Relaxed crystal structures

Ni3Ge4 (C2/m), relaxed in r2SCAN:
{"group": "C2/m", "cell": {"a": 11.206, "b": 3.734, "c": 4.819, "beta": 102.93}, "sites": [["Ni", "2a", 0, 0, 0], ["Ni", "4i", 0.2106, 0, 0.3332], ["Ge", "4i", 0.1776, 0, 0.8207], ["Ge", "4i", 0.4341, 0, 0.6801]]}

Ni2Ge (P-62m), relaxed in r2SCAN:
{"group": "P-62m", "cell": {"a": 6.476, "c": 2.896}, "sites": [["Ni", "3f", 0.2866, 0, 0], ["Ni", "3g", 0.6235, 0, 0.5], ["Ge", "2c", "1/3", "2/3", 0], ["Ge", "1b", 0, 0, 0.5]]}

NiGe (P6/mmm), relaxed in r2SCAN:
{"group": "P6/mmm", "cell": {"a": 4.959, "c": 3.919}, "sites": [["Ni", "3f", 0.5, 0, 0], ["Ge", "1a", 0, 0, 0], ["Ge", "2d", "1/3", "2/3", 0.5]]}

Ni3Ge (Pmmn), relaxed in r2SCAN:
{"group": "Pmmn", "origin": 2, "cell": {"a": 5.076, "b": 4.068, "c": 4.272}, "sites": [["Ge", "2a", 0.25, 0.25, 0.3143], ["Ni", "2b", 0.25, 0.75, 0.6815], ["Ni", "4f", 0.0009, 0.25, 0.8196]]}

Ni3Ge (I4/mmm), relaxed in r2SCAN:
{"group": "I4/mmm", "cell": {"a": 3.609, "c": 6.781}, "sites": [["Ge", "2a", 0, 0, 0], ["Ni", "2b", 0, 0, 0.5], ["Ni", "4d", 0, 0.5, 0.25]]}
